Relaxed crystal structures

Y16Bi15VO48 (P1), relaxed in r2SCAN:
{"group": "P1", "cell": {"a": 11.975, "b": 12.33, "c": 12.282, "alpha": 90.44, "beta": 60.45, "gamma": 121.14}, "sites": [["Y", "1a", 0.0017, 0.0008, 0.4975], ["Y", "1a", 0.0016, 0.757, 0.2475], ["Y", "1a", 0.001, 0.0016, 1.0009], ["Y", "1a", -0.0003, 0.7506, 0.748], ["Y", "1a", -0.0024, 0.4977, 0.4928], ["Y", "1a", -0.0051, 0.2596, 0.2523], ["Y", "1a", -0.0008, 0.4991, 0.9972], ["Y", "1a", 0.0031, 0.2535, 0.7472], ["Y", "1a", 0.503, 0.0039, 0.5002], ["Y", "1a", 0.5027, 0.7539, 0.2474], ["Y", "1a", 0.5021, 0.0013, 0.9978], ["Y", "1a", 0.5, 0.7529, 0.7477], ["Y", "1a", 0.5074, 0.4963, 0.4929], ["Y", "1a", 0.5128, 0.2574, 0.2557], ["Y", "1a", 0.4981, 0.4987, 0.9986], ["Y", "1a", 0.5014, 0.2543, 0.7473], ["V", "1a", 0.8059, 0.4315, 0.2892], ["Bi", "1a", 0.2751, 0.1306, 0.0725], ["Bi", "1a", 0.7734, 0.3974, 0.8197], ["Bi", "1a", 0.2615, 0.117, 0.5816], ["Bi", "1a", 0.7693, 0.9012, 0.3251], ["Bi", "1a", 0.2711, 0.6314, 0.075], ["Bi", "1a", 0.7696, 0.8952, 0.8232], ["Bi", "1a", 0.269, 0.6209, 0.5703], ["Bi", "1a", 0.2731, 0.3965, 0.3211], ["Bi", "1a", 0.7713, 0.1268, 0.0719], ["Bi", "1a", 0.2774, 0.3999, 0.8175], ["Bi", "1a", 0.7708, 0.1277, 0.5753], ["Bi", "1a", 0.2775, 0.9009, 0.322], ["Bi", "1a", 0.7682, 0.624, 0.0732], ["Bi", "1a", 0.2658, 0.8958, 0.8259], ["Bi", "1a", 0.7715, 0.6223, 0.5685], ["O", "1a", 0.2492, 0.8259, 0.1662], ["O", "1a", 0.0546, 0.9358, 0.137], ["O", "1a", 0.9194, 0.5956, 0.1632], ["O", "1a", 0.8984, 0.5598, 0.4103], ["O", "1a", 0.7494, 0.6797, 0.4186], ["O", "1a", 0.0532, 0.8693, 0.3883], ["O", "1a", 0.2486, 0.8257, 0.6687], ["O", "1a", 0.0465, 0.9276, 0.6383], ["O", "1a", 0.9229, 0.5875, 0.6642], ["O", "1a", 0.9192, 0.5838, 0.9176], ["O", "1a", 0.7472, 0.6726, 0.9167], ["O", "1a", 0.0504, 0.8742, 0.8856], ["O", "1a", 0.245, 0.3269, 0.1656], ["O", "1a", 0.0266, 0.4413, 0.164], ["O", "1a", 0.9163, 0.0913, 0.1724], ["O", "1a", 0.9204, 0.087, 0.419], ["O", "1a", 0.7477, 0.1859, 0.4242], ["O", "1a", 0.0531, 0.3707, 0.3881], ["O", "1a", 0.2527, 0.3255, 0.6623], ["O", "1a", 0.0504, 0.4279, 0.6332], ["O", "1a", 0.92, 0.0851, 0.6705], ["O", "1a", 0.9215, 0.0848, 0.9192], ["O", "1a", 0.7507, 0.1758, 0.9152], ["O", "1a", 0.0529, 0.3722, 0.8862], ["O", "1a", 0.7509, 0.8275, 0.1684], ["O", "1a", 0.5534, 0.9305, 0.1337], ["O", "1a", 0.4233, 0.5877, 0.1686], ["O", "1a", 0.4232, 0.5822, 0.4172], ["O", "1a", 0.2478, 0.6708, 0.4144], ["O", "1a", 0.5512, 0.8754, 0.3855], ["O", "1a", 0.7485, 0.8233, 0.6664], ["O", "1a", 0.5548, 0.9325, 0.6342], ["O", "1a", 0.4203, 0.5884, 0.6663], ["O", "1a", 0.4133, 0.5803, 0.922], ["O", "1a", 0.2473, 0.674, 0.9211], ["O", "1a", 0.5497, 0.8705, 0.8871], ["O", "1a", 0.7588, 0.3328, 0.1674], ["O", "1a", 0.5482, 0.4276, 0.1423], ["O", "1a", 0.4279, 0.0913, 0.1718], ["O", "1a", 0.4099, 0.076, 0.4253], ["O", "1a", 0.2519, 0.1784, 0.4234], ["O", "1a", 0.5927, 0.3807, 0.3829], ["O", "1a", 0.7489, 0.3255, 0.6653], ["O", "1a", 0.5426, 0.4335, 0.646], ["O", "1a", 0.415, 0.0849, 0.6745], ["O", "1a", 0.4235, 0.0876, 0.9189], ["O", "1a", 0.2505, 0.1771, 0.9194], ["O", "1a", 0.5535, 0.3727, 0.8859]]}

Y16Bi15CuO48 (P1), relaxed in r2SCAN:
{"group": "P1", "cell": {"a": 11.994, "b": 12.342, "c": 12.375, "alpha": 90.26, "beta": 60.2, "gamma": 120.89}, "sites": [["Y", "1a", 0.0017, 0.0008, 0.4975], ["Y", "1a", -0.0027, 0.7472, 0.2482], ["Y", "1a", 0.0008, -0.0029, 1.0003], ["Y", "1a", -0.0025, 0.7466, 0.7495], ["Y", "1a", 0.0003, 0.4981, 0.4972], ["Y", "1a", -0.0096, 0.2568, 0.2528], ["Y", "1a", 0.0053, 0.5003, 0.9885], ["Y", "1a", 0.0056, 0.2515, 0.7458], ["Y", "1a", 0.4994, -0.0032, 0.5007], ["Y", "1a", 0.5034, 0.7505, 0.2481], ["Y", "1a", 0.5025, -0.0025, 0.9981], ["Y", "1a", 0.4997, 0.7487, 0.748], ["Y", "1a", 0.5129, 0.4917, 0.4879], ["Y", "1a", 0.5028, 0.2491, 0.2547], ["Y", "1a", 0.4954, 0.4952, 0.9985], ["Y", "1a", 0.5025, 0.2505, 0.7457], ["Cu", "1a", 0.7993, 0.4162, 0.2693], ["Bi", "1a", 0.2704, 0.1223, 0.0719], ["Bi", "1a", 0.7661, 0.3927, 0.8228], ["Bi", "1a", 0.2605, 0.1106, 0.58], ["Bi", "1a", 0.7706, 0.8982, 0.3237], ["Bi", "1a", 0.2662, 0.6267, 0.0744], ["Bi", "1a", 0.7682, 0.8925, 0.8234], ["Bi", "1a", 0.2733, 0.6161, 0.5694], ["Bi", "1a", 0.2663, 0.3939, 0.3202], ["Bi", "1a", 0.7704, 0.1218, 0.0704], ["Bi", "1a", 0.2802, 0.3963, 0.8131], ["Bi", "1a", 0.7657, 0.1212, 0.5759], ["Bi", "1a", 0.2667, 0.8933, 0.3228], ["Bi", "1a", 0.7621, 0.6164, 0.0741], ["Bi", "1a", 0.2638, 0.893, 0.8255], ["Bi", "1a", 0.7696, 0.622, 0.5717], ["O", "1a", 0.2494, 0.8218, 0.164], ["O", "1a", 0.0564, 0.9284, 0.1318], ["O", "1a", 0.9184, 0.5926, 0.1555], ["O", "1a", 0.926, 0.5882, 0.4173], ["O", "1a", 0.7505, 0.6749, 0.4176], ["O", "1a", 0.0578, 0.8793, 0.3779], ["O", "1a", 0.2467, 0.8211, 0.6711], ["O", "1a", 0.0475, 0.9228, 0.6343], ["O", "1a", 0.919, 0.5826, 0.67], ["O", "1a", 0.9163, 0.5803, 0.9181], ["O", "1a", 0.7445, 0.6691, 0.9164], ["O", "1a", 0.0499, 0.8725, 0.8825], ["O", "1a", 0.2418, 0.3261, 0.1658], ["O", "1a", 0.0171, 0.4352, 0.1604], ["O", "1a", 0.9186, 0.0887, 0.172], ["O", "1a", 0.9239, 0.089, 0.4193], ["O", "1a", 0.7431, 0.1736, 0.4257], ["O", "1a", 0.0531, 0.3754, 0.3817], ["O", "1a", 0.2569, 0.324, 0.6592], ["O", "1a", 0.056, 0.4253, 0.6297], ["O", "1a", 0.9208, 0.0833, 0.6719], ["O", "1a", 0.9261, 0.0856, 0.9186], ["O", "1a", 0.7521, 0.1716, 0.915], ["O", "1a", 0.0618, 0.3756, 0.8783], ["O", "1a", 0.7519, 0.8253, 0.1694], ["O", "1a", 0.5584, 0.9271, 0.13], ["O", "1a", 0.4233, 0.5858, 0.1687], ["O", "1a", 0.4282, 0.5799, 0.4159], ["O", "1a", 0.2517, 0.6691, 0.4171], ["O", "1a", 0.5529, 0.8718, 0.385], ["O", "1a", 0.7489, 0.825, 0.6675], ["O", "1a", 0.5522, 0.9264, 0.6352], ["O", "1a", 0.429, 0.5862, 0.6639], ["O", "1a", 0.4089, 0.5757, 0.9235], ["O", "1a", 0.2477, 0.6727, 0.9189], ["O", "1a", 0.5454, 0.8637, 0.8902], ["O", "1a", 0.7561, 0.3216, 0.1555], ["O", "1a", 0.547, 0.4209, 0.1366], ["O", "1a", 0.4258, 0.0842, 0.1716], ["O", "1a", 0.4091, 0.0711, 0.4239], ["O", "1a", 0.2516, 0.1758, 0.4235], ["O", "1a", 0.5952, 0.3791, 0.3681], ["O", "1a", 0.7497, 0.323, 0.6665], ["O", "1a", 0.5517, 0.4286, 0.6361], ["O", "1a", 0.4159, 0.0815, 0.6733], ["O", "1a", 0.4274, 0.087, 0.9188], ["O", "1a", 0.2504, 0.1706, 0.9177], ["O", "1a", 0.5522, 0.3727, 0.882]]}

YBiO3 (Cc), relaxed in r2SCAN:
{"group": "Cc", "cell": {"a": 10.458, "b": 6.227, "c": 6.226, "beta": 125.82}, "sites": [["Y", "4a", 0, 0.2483, 0], ["Bi", "4a", 0.2426, 0.2803, 0.6537], ["O", "4a", 0.0709, 0.4891, 0.3487], ["O", "4a", 0.2505, 0.1568, 0.3392], ["O", "4a", 0.4395, 0.4657, 0.7413]]}
